Relaxed surfaces of Sc2AlOs3 (P63/mmc)

Miller indices refer to the conventional cell with roughly a = 5.3 Å, c = 8.2 Å. A slab's termination, or an adsorbate's site, needn't be the most stable one. Unless it was free, the lattice is the bulk crystal's, which may come from another functional.

A (0001) slab (8 Al, 24 Os and 16 Sc atoms), relaxed in r2SCAN:
48
Lattice="5.2563 0 0 0 9.1042 0 0 0 31.4226" pbc="T T F"
Al 0 9.08 7.51
Sc 2.628 7.683 8.138
Sc 0 3.045 8.154
Os 1.361 0.847 9.512
Os 3.895 0.847 9.512
Os 2.628 3.052 9.511
Os 1.315 5.293 9.498
Os 3.941 5.293 9.498
Os 0 7.428 9.49
Sc 0 3.047 11.071
Sc 2.628 7.601 11.057
Al 0 9.061 11.51
Al 2.628 4.564 11.605
Sc 2.628 1.512 12.098
Sc 0 6.077 12.115
Os 0 1.55 13.641
Os 2.628 6.125 13.647
Os 1.36 8.338 13.636
Os 3.897 8.338 13.636
Os 1.28 3.757 13.652
Os 3.976 3.757 13.652
Sc 2.628 1.511 15.146
Sc 0 6.079 15.139
Al 2.628 4.564 15.711
Al 0 9.093 15.711
Sc 0 3.041 16.276
Sc 2.628 7.577 16.283
Os 1.348 0.795 17.771
Os 3.909 0.795 17.771
Os 2.628 3.002 17.782
Os 1.269 5.318 17.787
Os 3.988 5.318 17.787
Os 0 7.531 17.776
Sc 0 3.04 19.324
Sc 2.628 7.58 19.308
Al 0 9.092 19.818
Al 2.628 4.595 19.912
Sc 2.628 1.505 20.351
Sc 0 6.056 20.366
Os 0 1.5 21.911
Os 1.267 3.705 21.91
Os 3.989 3.705 21.91
Os 2.628 6.228 21.932
Os 1.313 8.364 21.925
Os 3.943 8.364 21.925
Sc 2.628 1.507 23.269
Sc 0 5.974 23.285
Al 2.628 4.577 23.913

A (0001) slab (4 Al, 12 Os and 8 Sc atoms), relaxed in r2SCAN with the first 10 atoms held:
24
Lattice="5.2563 0 0 -2.6282 4.5521 0 0 0 30.8727" pbc="T T F"
Sc 2.628 1.517 12.13
Os 0 1.562 13.646
Os -1.276 3.771 13.646
Os 1.276 3.771 13.646
Sc 2.628 1.517 15.161
Al 0 0 15.711
Sc 0 3.035 16.261
Os 1.353 0.781 17.777
Os 3.904 0.781 17.777
Os 2.628 2.99 17.777
Al 0 0 7.476
Sc 0 3.035 8.111
Os 1.362 0.786 9.518
Os 3.894 0.786 9.518
Os 2.628 2.979 9.518
Sc 0 3.035 11.074
Al 0 0 11.567
Sc 0 3.035 19.304
Al 0 0 19.835
Sc 2.628 1.517 20.342
Os 0 1.54 21.923
Os -1.294 3.782 21.923
Os 1.294 3.782 21.923
Sc 2.628 1.517 23.195

A (10-12) slab (8 Al, 24 Os and 16 Sc atoms), relaxed in r2SCAN:
48
Lattice="5.2563 0 0 0 12.2937 0 0 0 26.9306" pbc="T T F"
Sc 0 2.8 7.669
Os 1.359 0.25 8.088
Os 3.897 0.25 8.088
Sc 2.628 9.875 8.332
Os 0 5.71 8.635
Al 0 8.235 8.766
Al 2.628 2.193 8.958
Os 0 10.834 9.268
Sc 2.628 6.739 9.447
Os 1.344 4.146 9.894
Os 3.912 4.146 9.894
Sc 0 1.444 10.35
Sc 2.628 11.868 10.538
Os 1.344 9.114 10.874
Os 3.912 9.114 10.874
Sc 0 6.477 11.298
Os 2.628 2.391 11.583
Al 0 11.048 11.916
Al 2.628 4.984 11.959
Os 2.628 7.557 12.375
Sc 0 3.496 12.528
Os 1.319 0.743 12.933
Os 3.938 0.743 12.933
Sc 2.628 10.349 13.375
Sc 0 8.486 13.556
Os 1.31 5.798 13.997
Os 3.947 5.798 13.997
Sc 2.628 3.045 14.403
Os 0 11.278 14.555
Al 0 1.557 14.972
Al 2.628 7.786 15.015
Os 0 4.15 15.348
Sc 2.628 0.064 15.632
Os 1.284 9.72 16.057
Os 3.973 9.72 16.057
Sc 0 6.967 16.393
Sc 2.628 5.097 16.581
Os 1.284 2.395 17.037
Os 3.972 2.395 17.037
Sc 0 12.096 17.484
Os 2.628 8.001 17.662
Al 0 4.348 17.972
Al 2.628 10.6 18.165
Os 2.628 0.831 18.295
Sc 0 8.96 18.599
Os 1.269 6.291 18.842
Os 3.988 6.291 18.842
Sc 2.628 3.741 19.262

A (10-11) slab (12 Al, 36 Os and 24 Sc atoms), relaxed in r2SCAN:
72
Lattice="9.7917 0 0 -2.8217 10.1269 0 0 0 26.8608" pbc="T T F"
Al 3.556 0.988 7.578
Os 1.151 0.323 8.117
Sc 6.43 4.53 8.068
Sc 5.038 9.577 8.058
Os -0.223 5.386 8.173
Sc 1.656 3.172 8.503
Sc 0.247 8.266 8.498
Os 5.32 0.018 9.112
Os 4.57 2.732 9.107
Os 3.795 5.219 9.161
Os 3.128 7.618 9.165
Al 6.906 1.92 9.457
Al 5.537 6.998 9.46
Os 9.404 1.305 9.707
Os 8.726 3.746 9.708
Os 8.007 6.366 9.708
Os 7.325 8.814 9.712
Sc 2.561 0.713 10.375
Sc 1.142 5.771 10.402
Os 3.154 3.57 10.996
Os 1.727 8.7 11.003
Sc 4.651 9.468 11.05
Sc 6.043 4.426 11.053
Al 0.67 2.922 11.447
Al -0.729 7.971 11.451
Sc 5.092 1.418 11.872
Os 7.974 2.225 11.85
Sc 3.658 6.477 11.857
Os 6.57 7.285 11.852
Sc 0.215 0.063 12.465
Sc -1.203 5.118 12.47
Os 2.404 2.023 13.113
Os 1.678 4.565 13.138
Os 0.982 7.078 13.139
Os 0.284 9.648 13.114
Al 4.147 3.898 13.427
Al 2.739 8.934 13.433
Os 7.303 0.682 13.748
Os 6.602 3.184 13.746
Os 5.904 5.754 13.722
Os 5.208 8.267 13.723
Sc -0.299 2.642 14.396
Sc -1.702 7.714 14.39
Os 1.734 0.479 15.011
Sc 4.616 1.287 14.989
Os 0.315 5.547 15.008
Sc 3.228 6.355 15.004
Al 7.615 4.86 15.41
Al 6.216 9.91 15.414
Sc 2.235 3.364 15.811
Sc 0.843 8.406 15.808
Os 5.159 4.131 15.858
Os 3.732 9.261 15.865
Sc 7.146 1.992 16.486
Sc 5.744 7.061 16.459
Os -0.439 4.018 17.149
Os 0.304 1.4 17.154
Os -1.122 6.466 17.153
Os -1.84 9.085 17.153
Al 2.801 0.784 17.403
Al 1.349 5.834 17.401
Os 4.388 2.687 17.749
Os 3.758 5.213 17.696
Os 3.091 7.612 17.7
Os 2.316 10.099 17.754
Sc 6.639 4.566 18.362
Sc 5.23 9.66 18.358
Os 8.557 2.382 18.744
Os 7.108 7.446 18.687
Sc 1.848 3.254 18.803
Sc 0.456 8.302 18.793
Al 6.151 1.717 19.283

A (10-13) slab (10 Al, 30 Os and 20 Sc atoms), relaxed in r2SCAN with the first 18 atoms held:
60
Lattice="5.2563 0 0 2.6282 15.9607 0 0 0 26.4615" pbc="T T F"
Os 3.904 13.803 11.169
Os 6.609 13.803 11.169
Sc 2.628 0.555 11.299
Os 5.256 4.543 11.943
Al 2.628 8.171 12.162
Os 5.256 11.798 12.382
Sc 2.628 15.787 13.026
Os 1.353 2.539 13.156
Os 3.904 2.539 13.156
Sc 2.628 5.29 13.263
Al 5.256 14.204 13.34
Sc 5.256 7.157 13.418
Os 3.981 9.908 13.525
Os 6.532 9.908 13.525
Sc 2.628 12.621 13.655
Os 2.628 0.648 14.299
Al 5.256 4.276 14.519
Os 2.628 7.904 14.738
Al 2.628 15.867 7.523
Os 2.628 3.531 7.907
Sc 5.256 7.629 8.432
Al 2.628 5.959 8.574
Os 3.991 10.282 8.642
Os 6.522 10.282 8.642
Sc 2.628 12.924 8.608
Sc 5.256 15.16 8.726
Os 1.291 1.723 8.816
Os 3.966 1.723 8.816
Sc 5.256 4.321 8.938
Os 2.628 8.406 9.528
Al 5.256 12.137 9.757
Os 2.628 15.637 10.086
Sc 2.628 3.737 10.646
Os 1.274 6.415 10.793
Os 3.982 6.415 10.793
Sc 5.256 9.229 10.929
Al 5.256 2.106 11.007
Sc 2.628 11.063 11.06
Sc 5.256 11.866 15.371
Os 3.913 14.592 15.534
Os 6.599 14.592 15.534
Sc 5.256 1.401 15.588
Al 2.628 10.35 15.65
Sc 2.628 3.227 15.753
Os 1.356 6.038 15.887
Os 3.901 6.038 15.887
Sc 5.256 8.74 16.026
Os 2.628 12.793 16.751
Al 2.628 0.317 16.921
Os 5.256 4.054 17.161
Sc 2.628 8.162 17.737
Os 3.89 10.763 17.801
Os 6.623 10.763 17.801
Sc 5.256 13.259 17.913
Os 1.361 2.17 18.029
Os 3.896 2.17 18.029
Sc 2.628 15.551 18.019
Al 5.256 6.522 18.097
Sc 2.628 4.836 18.241
Os 5.256 8.984 18.735
